Relaxed structures from a DFT study of CH3CH2CH2 adsorbed on Si-terminated hexagonal MoSi2(10-11)

They can include metastable forms and reference structures, such as a clean host or a free molecule. Learned potentials proposed many of the starting structures, and made any amorphous part.

A slab (C3H7Mo18Si42), relaxed in rev-vdW-DF2 with the first 27 atoms held:
70
Lattice="10.3614 0 0 -1.1248 10.3002 0 0 0 25" pbc="T T F"
Si 4.466 0.665 6
Si 9.451 2.389 6.018
Si 7.545 4.098 6
Si 2.169 5.822 6.018
Si 0.262 7.532 6
Si 5.248 9.255 6.018
Si 1.502 1.751 6.596
Si 4.58 5.184 6.596
Si 7.659 8.617 6.596
Si 7.383 1.099 7.139
Mo 5.476 2.832 7.148
Si 0.1 4.532 7.139
Mo 8.555 6.265 7.148
Si 3.179 7.965 7.139
Mo 1.273 9.699 7.148
Mo 9.818 0.487 7.717
Mo 2.536 3.92 7.717
Mo 5.614 7.354 7.717
Si 3.408 1.566 8.296
Mo 8.417 3.292 8.287
Si 6.487 4.999 8.296
Mo 1.134 6.726 8.287
Si -0.796 8.433 8.296
Mo 4.213 10.159 8.287
Si 0.491 2.657 8.839
Si 3.57 6.09 8.839
Si 6.649 9.524 8.839
Si 1.386 0.371 9.378
Si 6.365 2.117 9.419
Si 4.464 3.806 9.375
Si 9.439 5.517 9.423
Si 7.547 7.239 9.386
Si 2.171 8.976 9.426
Si 8.765 1.474 10.063
Si 1.493 4.908 10.079
Si 4.564 8.337 10.071
Mo 2.346 2.556 10.479
Mo 5.42 5.985 10.479
Si 0.099 7.673 10.502
Si 4.268 0.84 10.575
Si 7.359 4.263 10.589
Mo 8.484 9.411 10.563
Mo 6.672 0.205 11.136
Mo 9.788 3.622 11.175
Mo 2.513 7.054 11.187
Mo 5.265 3.051 11.606
Mo 8.348 6.465 11.623
Mo 1.076 9.912 11.611
Si 0.302 1.255 11.832
Si 3.398 4.704 11.829
Si 6.444 8.133 11.807
Si 7.652 2.378 12.235
Si 0.406 5.805 12.229
Si 3.48 9.28 12.221
Si -0.671 8.376 12.709
Si 8.647 0.145 12.796
Si 3.248 1.737 12.822
Si 1.49 3.423 12.833
Si 6.302 5.151 12.817
Si 4.604 6.882 12.842
C 7.509 9.964 14.649
H 7.603 8.868 14.734
H 9.433 2.415 14.784
H 6.484 10.21 14.984
H 0.321 0.236 15.114
C 9.672 0.374 15.536
C 9.394 1.862 15.736
H 8.395 2.022 16.172
H -0.226 2.314 16.41
H 8.555 10.172 16.519

A slab (C3H7Mo18Si42), relaxed in rev-vdW-DF2 with the first 27 atoms held:
70
Lattice="10.3614 0 0 -1.1248 10.3002 0 0 0 25" pbc="T T F"
Si 4.466 0.665 6
Si 9.451 2.389 6.018
Si 7.545 4.098 6
Si 2.169 5.822 6.018
Si 0.262 7.532 6
Si 5.248 9.255 6.018
Si 1.502 1.751 6.596
Si 4.58 5.184 6.596
Si 7.659 8.617 6.596
Si 7.383 1.099 7.139
Mo 5.476 2.832 7.148
Si 0.1 4.532 7.139
Mo 8.555 6.265 7.148
Si 3.179 7.965 7.139
Mo 1.273 9.699 7.148
Mo 9.818 0.487 7.717
Mo 2.536 3.92 7.717
Mo 5.614 7.354 7.717
Si 3.408 1.566 8.296
Mo 8.417 3.292 8.287
Si 6.487 4.999 8.296
Mo 1.134 6.726 8.287
Si -0.796 8.433 8.296
Mo 4.213 10.159 8.287
Si 0.491 2.657 8.839
Si 3.57 6.09 8.839
Si 6.649 9.524 8.839
Si 1.391 0.373 9.385
Si 6.374 2.109 9.426
Si 4.465 3.804 9.378
Si 9.444 5.551 9.418
Si 7.543 7.24 9.375
Si 2.156 8.95 9.425
Si 8.766 1.47 10.068
Si 1.483 4.909 10.064
Si 4.572 8.341 10.08
Si 4.302 0.806 10.506
Mo 5.424 5.99 10.479
Mo 8.498 9.419 10.48
Mo 2.328 2.546 10.56
Si 7.346 4.273 10.575
Si 0.077 7.696 10.59
Mo 9.751 3.638 11.134
Mo 6.715 0.188 11.186
Mo 2.507 7.053 11.182
Mo 5.28 3.046 11.613
Mo 8.345 6.484 11.605
Mo 1.065 9.899 11.624
Si 0.279 1.261 11.801
Si 3.388 4.693 11.831
Si 6.479 8.139 11.829
Si 7.683 2.412 12.219
Si 0.371 5.808 12.236
Si 3.485 9.242 12.229
Si 3.526 1.518 12.714
Si 8.805 0.015 12.846
Si 1.365 3.556 12.777
Si 6.331 5.169 12.822
Si 4.579 6.86 12.836
Si 9.38 8.583 12.817
C 1.323 3.106 14.632
H 1.187 2.016 14.742
H 9.592 3.639 14.858
H 2.302 3.357 15.076
H 0.345 4.944 15.259
C 0.192 3.854 15.356
C 0.108 3.472 16.833
H -0.088 2.395 16.949
H 9.659 4.02 17.337
H 1.048 3.7 17.357

A slab (C3H7Mo18Si42), relaxed in rev-vdW-DF2 with the first 27 atoms held:
70
Lattice="10.3614 0 0 -1.1248 10.3002 0 0 0 25" pbc="T T F"
Si 4.466 0.665 6
Si 9.451 2.389 6.018
Si 7.545 4.098 6
Si 2.169 5.822 6.018
Si 0.262 7.532 6
Si 5.248 9.255 6.018
Si 1.502 1.751 6.596
Si 4.58 5.184 6.596
Si 7.659 8.617 6.596
Si 7.383 1.099 7.139
Mo 5.476 2.832 7.148
Si 0.1 4.532 7.139
Mo 8.555 6.265 7.148
Si 3.179 7.965 7.139
Mo 1.273 9.699 7.148
Mo 9.818 0.487 7.717
Mo 2.536 3.92 7.717
Mo 5.614 7.354 7.717
Si 3.408 1.566 8.296
Mo 8.417 3.292 8.287
Si 6.487 4.999 8.296
Mo 1.134 6.726 8.287
Si -0.796 8.433 8.296
Mo 4.213 10.159 8.287
Si 0.491 2.657 8.839
Si 3.57 6.09 8.839
Si 6.649 9.524 8.839
Si 1.386 0.37 9.378
Si 6.364 2.116 9.418
Si 4.464 3.806 9.375
Si 9.438 5.516 9.425
Si 7.548 7.24 9.387
Si 2.171 8.976 9.425
Si 8.764 1.475 10.064
Si 1.493 4.907 10.079
Si 4.565 8.337 10.067
Mo 2.344 2.556 10.479
Mo 5.42 5.986 10.481
Si 0.098 7.672 10.502
Si 4.269 0.84 10.576
Si 7.36 4.263 10.589
Mo 8.486 9.414 10.563
Mo 6.673 0.205 11.137
Mo 9.789 3.619 11.181
Mo 2.511 7.053 11.184
Mo 5.266 3.05 11.604
Mo 8.347 6.465 11.626
Mo 1.077 9.911 11.613
Si 0.311 1.26 11.824
Si 3.399 4.705 11.83
Si 6.438 8.129 11.808
Si 7.653 2.378 12.234
Si 0.407 5.807 12.228
Si 3.477 9.27 12.213
Si -0.666 8.375 12.712
Si 8.644 0.123 12.783
Si 3.251 1.734 12.822
Si 1.502 3.426 12.837
Si 6.298 5.149 12.819
Si 4.599 6.881 12.847
H 6.04 0.615 14.501
C 7.635 10.041 14.653
H 7.293 9.008 14.841
H 8.707 10.076 14.913
H 8.182 1.771 15.203
C 6.461 0.488 15.51
C 7.967 0.735 15.524
H 5.104 9.763 15.842
H 5.939 1.189 16.178
H 8.343 0.658 16.558

A slab (C3H7Mo18Si42), relaxed in rev-vdW-DF2 with the first 27 atoms held:
70
Lattice="10.3614 0 0 -1.1248 10.3002 0 0 0 25" pbc="T T F"
Si 4.466 0.665 6
Si 9.451 2.389 6.018
Si 7.545 4.098 6
Si 2.169 5.822 6.018
Si 0.262 7.532 6
Si 5.248 9.255 6.018
Si 1.502 1.751 6.596
Si 4.58 5.184 6.596
Si 7.659 8.617 6.596
Si 7.383 1.099 7.139
Mo 5.476 2.832 7.148
Si 0.1 4.532 7.139
Mo 8.555 6.265 7.148
Si 3.179 7.965 7.139
Mo 1.273 9.699 7.148
Mo 9.818 0.487 7.717
Mo 2.536 3.92 7.717
Mo 5.614 7.354 7.717
Si 3.408 1.566 8.296
Mo 8.417 3.292 8.287
Si 6.487 4.999 8.296
Mo 1.134 6.726 8.287
Si -0.796 8.433 8.296
Mo 4.213 10.159 8.287
Si 0.491 2.657 8.839
Si 3.57 6.09 8.839
Si 6.649 9.524 8.839
Si 1.391 0.372 9.385
Si 6.374 2.109 9.426
Si 4.465 3.804 9.378
Si 9.444 5.551 9.418
Si 7.543 7.239 9.375
Si 2.156 8.95 9.425
Si 8.766 1.47 10.068
Si 1.483 4.909 10.064
Si 4.571 8.341 10.08
Si 4.302 0.806 10.506
Mo 5.424 5.99 10.479
Mo 8.498 9.419 10.479
Mo 2.328 2.546 10.56
Si 7.346 4.273 10.575
Si 0.077 7.696 10.591
Mo 9.75 3.638 11.133
Mo 6.715 0.188 11.186
Mo 2.507 7.053 11.182
Mo 5.28 3.046 11.613
Mo 8.345 6.484 11.605
Mo 1.065 9.899 11.624
Si 0.279 1.26 11.8
Si 3.388 4.692 11.832
Si 6.479 8.139 11.829
Si 7.683 2.411 12.219
Si 0.371 5.807 12.236
Si 3.485 9.242 12.229
Si 3.527 1.518 12.714
Si 8.804 0.015 12.846
Si 1.364 3.555 12.777
Si 6.332 5.168 12.822
Si 4.58 6.86 12.836
Si 9.379 8.583 12.817
C 1.315 3.096 14.631
H 1.177 2.006 14.734
H 9.584 3.635 14.849
H 2.293 3.344 15.08
H 0.34 4.932 15.269
C 0.182 3.841 15.355
C 0.086 3.445 16.828
H -0.111 2.367 16.931
H 9.635 3.988 17.331
H 1.024 3.666 17.361

A slab (C3H7Mo18Si42), relaxed in rev-vdW-DF2 with the first 27 atoms held:
70
Lattice="10.3614 0 0 -1.1248 10.3002 0 0 0 25" pbc="T T F"
Si 4.466 0.665 6
Si 9.451 2.389 6.018
Si 7.545 4.098 6
Si 2.169 5.822 6.018
Si 0.262 7.532 6
Si 5.248 9.255 6.018
Si 1.502 1.751 6.596
Si 4.58 5.184 6.596
Si 7.659 8.617 6.596
Si 7.383 1.099 7.139
Mo 5.476 2.832 7.148
Si 0.1 4.532 7.139
Mo 8.555 6.265 7.148
Si 3.179 7.965 7.139
Mo 1.273 9.699 7.148
Mo 9.818 0.487 7.717
Mo 2.536 3.92 7.717
Mo 5.614 7.354 7.717
Si 3.408 1.566 8.296
Mo 8.417 3.292 8.287
Si 6.487 4.999 8.296
Mo 1.134 6.726 8.287
Si -0.796 8.433 8.296
Mo 4.213 10.159 8.287
Si 0.491 2.657 8.839
Si 3.57 6.09 8.839
Si 6.649 9.524 8.839
Si 1.386 0.372 9.374
Si 6.361 2.084 9.424
Si 4.469 3.806 9.386
Si 9.453 5.543 9.426
Si 7.543 7.237 9.379
Si 2.161 8.982 9.418
Si 8.776 1.475 10.079
Si 1.484 4.905 10.069
Si 4.564 8.34 10.062
Mo 2.34 2.552 10.479
Si 7.381 4.239 10.505
Mo 8.502 9.423 10.48
Si 4.28 0.832 10.587
Mo 5.407 5.979 10.561
Si 0.065 7.706 10.576
Mo 2.471 7.071 11.141
Mo 6.709 0.188 11.175
Mo 9.795 3.62 11.186
Mo 5.269 3.032 11.625
Mo 8.359 6.479 11.613
Mo 1.061 9.918 11.604
Si 0.318 1.271 11.829
Si 3.361 4.696 11.799
Si 6.465 8.126 11.837
Si 7.689 2.372 12.229
Si 0.402 5.845 12.224
Si 3.448 9.248 12.224
Si 6.607 4.949 12.711
Si 3.222 1.715 12.818
Si 1.525 3.448 12.843
Si 4.456 7.003 12.787
Si 9.406 8.603 12.823
Si 7.65 10.293 12.837
C 4.429 6.54 14.644
H 3.887 5.582 14.724
H 4.907 9.344 14.793
H 5.459 6.354 14.996
H 2.8 7.926 15.065
C 3.763 7.621 15.514
C 4.649 8.844 15.741
H 5.594 8.559 16.228
H 4.146 9.586 16.379
H 3.511 7.168 16.488
